Relaxed structures: Im-3m Li(110) on Pm-3m Ti3AlN(100)

10 cells of Li(110) on 5 of Ti3AlN(100), with [1-13] along [011]; the film is strained by +1.1% and −2.2% in the plane and −0.2% along its normal. The learned potential PET-MAD placed the film on the substrate, for up to three pairs of terminations. DFT then relaxed up to 6 Å on each side of the interface, with the rest of the substrate held and the rest of the film rigid, and the same atoms of each slab alone.

The interface (Al15Li50N15Ti45), relaxed in r2SCAN+rVV10:
125
Lattice="4.1096 4.1096 0 -12.3289 8.2193 0 0 0 35.84" pbc="T T F"
N -2.056 2.054 6.829
N 2.054 2.054 6.829
N -6.165 6.164 6.829
N -2.056 6.164 6.829
N -6.165 10.274 6.829
Ti -0.003 2.057 7.163
Ti -2.058 4.109 7.166
Ti 2.051 4.109 7.166
Ti -8.223 6.167 7.163
Ti -4.113 6.167 7.163
Ti -0.003 6.166 7.163
Ti -10.278 8.219 7.166
Ti -6.168 8.219 7.166
Ti -2.058 8.219 7.166
Ti -8.223 10.276 7.163
Al -0.001 0.002 9.022
Ti -2.057 2.058 9.029
Ti 2.052 2.057 9.029
Al -4.111 4.112 9.022
Al -0.001 4.112 9.022
Ti -6.167 6.167 9.029
Ti -2.057 6.167 9.029
Al -8.221 8.221 9.022
Al -4.111 8.221 9.022
Ti -6.167 10.277 9.029
N -2.058 2.055 11.081
Ti -0.005 2.052 11.078
N 2.051 2.055 11.081
Ti -6.165 4.111 11.078
Ti -2.056 4.111 11.078
Ti 2.054 4.111 11.078
Ti -8.224 6.162 11.078
N -6.168 6.165 11.081
Ti -4.115 6.162 11.078
N -2.059 6.165 11.081
Ti -0.005 6.162 11.078
Ti -10.275 8.22 11.078
Ti -6.165 8.22 11.078
Ti -8.224 10.272 11.078
N -6.168 10.275 11.081
Al 0.002 0.002 13.124
Ti -2.053 2.054 13.129
Al -4.114 4.108 13.121
Al 0.002 4.11 13.123
Ti -6.171 6.163 13.13
Ti -2.058 6.162 13.127
Al -8.222 8.218 13.125
Al -4.116 8.217 13.123
Ti -10.272 10.274 13.131
Ti -6.167 10.273 13.132
Ti 0.008 2.066 15.113
Ti -2.056 4.109 15.106
Ti 2.07 4.115 15.111
Ti -8.226 6.159 15.115
Ti -4.119 6.157 15.107
Ti 0.002 6.161 15.106
Ti -10.273 8.221 15.115
Ti -6.171 8.214 15.113
Ti -2.065 8.213 15.107
Ti -8.216 10.274 15.116
N -2.05 2.058 15.192
N 2.061 2.059 15.195
N -6.173 6.159 15.194
N -2.059 6.161 15.185
N -6.167 10.273 15.196
Ti -2.031 2.068 17.178
Ti 2.075 2.074 17.182
Al -4.12 4.099 17.206
Al 0.017 4.123 17.205
Ti -6.187 6.142 17.181
Ti -2.067 6.154 17.166
Al -12.31 8.234 17.215
Al -8.222 8.215 17.218
Al -4.129 8.202 17.21
Ti -6.164 10.27 17.183
Li -2.066 4.153 19.35
Li 0.075 2.186 19.4
Li 2.182 4.17 19.409
Li -8.25 6.117 19.408
Li -4.177 6.101 19.37
Li 0.021 6.134 19.36
Li -2.136 8.13 19.386
Li -10.26 8.242 19.417
Li -6.205 8.191 19.408
Li -8.196 10.281 19.391
Li -1.868 2.626 21.704
Li -6.109 5.797 21.693
Li -0.012 0.448 21.841
Li -2.83 5.565 21.842
Li -9.929 10.259 21.77
Li -6.399 10.429 21.76
Li 0.498 4.355 21.86
Li -0.684 7.293 21.869
Li -8.063 7.91 21.862
Li -4.406 8.221 21.857
Li -2.306 1.766 24.285
Li 0.571 2.588 24.285
Li -3.95 4.232 24.285
Li -1.073 5.054 24.285
Li -8.47 5.875 24.285
Li -5.593 6.697 24.285
Li -2.717 7.519 24.285
Li -10.114 8.341 24.285
Li -7.237 9.163 24.285
Li -8.881 11.629 24.285
Li -0.046 0.95 26.696
Li -1.69 3.416 26.696
Li 1.186 4.238 26.696
Li -6.211 5.06 26.696
Li -3.334 5.882 26.696
Li -0.457 6.704 26.696
Li -7.855 7.526 26.696
Li -4.978 8.348 26.696
Li -9.499 9.992 26.696
Li -6.622 10.814 26.696
Li -2.322 1.784 29.05
Li 0.555 2.606 29.05
Li -3.966 4.25 29.05
Li -1.089 5.072 29.05
Li -8.487 5.894 29.05
Li -5.61 6.716 29.05
Li -2.733 7.538 29.05
Li -10.13 8.36 29.05
Li -7.254 9.181 29.05
Li -8.898 11.647 29.05

The strained slab of Im-3m Li(110) alone (Li50), relaxed in r2SCAN+rVV10:
50
Lattice="4.1096 4.1096 0 -12.3289 8.2193 0 0 0 23.04" pbc="T T F"
Li -2.308 1.793 6.758
Li 0.568 2.615 6.758
Li -3.952 4.259 6.758
Li -1.076 5.081 6.758
Li -8.473 5.902 6.758
Li -5.596 6.724 6.758
Li -2.72 7.546 6.758
Li -10.117 8.368 6.758
Li -7.24 9.19 6.758
Li -8.884 11.656 6.758
Li -0.033 0.959 9.111
Li -1.677 3.425 9.111
Li 1.199 4.247 9.111
Li -6.198 5.069 9.111
Li -3.321 5.891 9.111
Li -0.444 6.713 9.111
Li -7.842 7.535 9.111
Li -4.965 8.357 9.111
Li -9.486 10 9.111
Li -6.609 10.822 9.111
Li -2.291 1.773 11.517
Li 0.586 2.595 11.517
Li -3.935 4.239 11.517
Li -1.058 5.061 11.517
Li -8.456 5.883 11.517
Li -5.579 6.705 11.517
Li -2.702 7.527 11.517
Li -10.099 8.349 11.517
Li -7.223 9.171 11.517
Li -8.866 11.636 11.517
Li -0.032 0.958 13.927
Li -1.676 3.424 13.927
Li 1.201 4.245 13.927
Li -6.196 5.067 13.927
Li -3.319 5.889 13.927
Li -0.443 6.711 13.927
Li -7.84 7.533 13.927
Li -4.963 8.355 13.927
Li -9.484 9.999 13.927
Li -6.607 10.821 13.927
Li -2.307 1.792 16.282
Li 0.569 2.613 16.282
Li -3.951 4.257 16.282
Li -1.075 5.079 16.282
Li -8.472 5.901 16.282
Li -5.595 6.723 16.282
Li -2.718 7.545 16.282
Li -10.116 8.367 16.282
Li -7.239 9.189 16.282
Li -8.883 11.655 16.282

The interface (Al15Li50N15Ti45), relaxed in r2SCAN+rVV10:
125
Lattice="4.1096 4.1096 0 -12.3289 8.2193 0 0 0 35.84" pbc="T T F"
Al 0.002 0.002 7.038
Ti -2.058 2.057 6.973
Ti 2.052 2.057 6.973
Al -4.108 4.112 7.038
Al 0.001 4.112 7.038
Ti -6.167 6.167 6.973
Ti -2.058 6.167 6.973
Al -8.218 8.222 7.038
Al -4.108 8.222 7.038
Ti -6.167 10.276 6.973
N -2.054 2.055 8.981
Ti -0.001 2.054 8.991
N 2.056 2.055 8.981
Ti -6.164 4.11 8.994
Ti -2.054 4.11 8.994
Ti 2.056 4.11 8.994
Ti -8.22 6.164 8.991
N -6.163 6.164 8.981
Ti -4.111 6.164 8.991
N -2.054 6.164 8.981
Ti -0.001 6.164 8.991
Ti -10.273 8.219 8.994
Ti -6.164 8.219 8.994
Ti -8.22 10.274 8.991
N -6.163 10.274 8.981
Ti -2.053 2.056 11.032
Ti 2.057 2.056 11.032
Ti -6.163 6.166 11.032
Ti -2.053 6.166 11.032
Ti -6.163 10.275 11.032
Al 0.002 0.001 11.052
Al -4.108 4.111 11.052
Al 0.002 4.111 11.052
Al -8.217 8.22 11.052
Al -4.107 8.22 11.052
N -2.053 2.056 13.076
Ti -0.001 2.061 13.099
N 2.052 2.057 13.075
Ti -6.149 4.111 13.098
Ti -2.054 4.111 13.099
Ti 2.058 4.111 13.099
Ti -8.216 6.167 13.106
N -6.159 6.167 13.071
Ti -4.101 6.171 13.096
N -2.047 6.166 13.075
Ti 0.005 6.161 13.098
Ti -10.284 8.221 13.099
Ti -6.16 8.221 13.103
Ti -8.223 10.27 13.096
N -6.164 10.276 13.071
Ti -2.053 2.056 15.132
Ti 2.047 2.059 15.129
Ti -6.14 6.161 15.12
Ti -2.041 6.165 15.13
Al -8.223 8.221 15.144
Al -4.098 8.222 15.144
Ti -6.18 10.281 15.119
Al -4.096 4.114 15.156
Al 0.002 4.111 15.159
Al 4.101 4.109 15.155
Ti -8.214 6.168 17.036
Ti -0.004 2.052 17.09
Ti -6.146 4.122 17.073
Ti -2.048 4.116 17.092
Ti 2.053 4.106 17.093
Ti -4.091 6.181 17.086
Ti 0.009 6.169 17.095
Ti -10.284 8.212 17.07
Ti -6.159 8.222 17.052
Ti -8.229 10.263 17.085
N 2.047 2.048 17.294
N -2.052 2.056 17.298
N -6.154 6.174 17.277
N -2.04 6.175 17.295
N -6.166 10.27 17.276
Li -2.052 2.055 19.239
Li -6.11 6.19 19.209
Li -2.022 6.215 19.239
Li -10.304 10.223 19.237
Li -6.203 10.262 19.206
Li -8.244 8.14 19.403
Li -4.066 8.311 19.407
Li -4.062 4.144 19.451
Li 0.001 4.108 19.46
Li 4.067 4.077 19.451
Li -4.128 6.528 21.581
Li -8.233 9.909 21.573
Li -0.336 2.078 21.681
Li 2.066 3.717 21.68
Li -5.925 4.155 21.668
Li -2.075 4.497 21.687
Li 0.339 6.126 21.674
Li -10.51 8.141 21.667
Li -5.281 9.388 21.749
Li -7.131 6.973 21.75
Li -2.873 3.251 24.195
Li 0.004 4.073 24.195
Li 2.881 4.895 24.195
Li -4.516 5.717 24.195
Li -1.64 6.538 24.195
Li -9.037 7.361 24.195
Li -6.16 8.182 24.195
Li -3.284 9.004 24.195
Li -10.681 9.826 24.195
Li -7.804 10.648 24.195
Li -0.613 2.435 26.605
Li 2.263 3.257 26.605
Li -5.134 4.079 26.605
Li -2.257 4.901 26.605
Li 0.619 5.723 26.605
Li -6.778 6.545 26.605
Li -3.901 7.367 26.605
Li -11.298 8.189 26.605
Li -8.422 9.011 26.605
Li -5.545 9.833 26.605
Li -2.889 3.269 28.959
Li -0.012 4.091 28.959
Li 2.864 4.913 28.959
Li -4.533 5.735 28.959
Li -1.656 6.557 28.959
Li -9.053 7.379 28.959
Li -6.177 8.201 28.959
Li -3.3 9.023 28.959
Li -10.697 9.845 28.959
Li -7.821 10.666 28.959
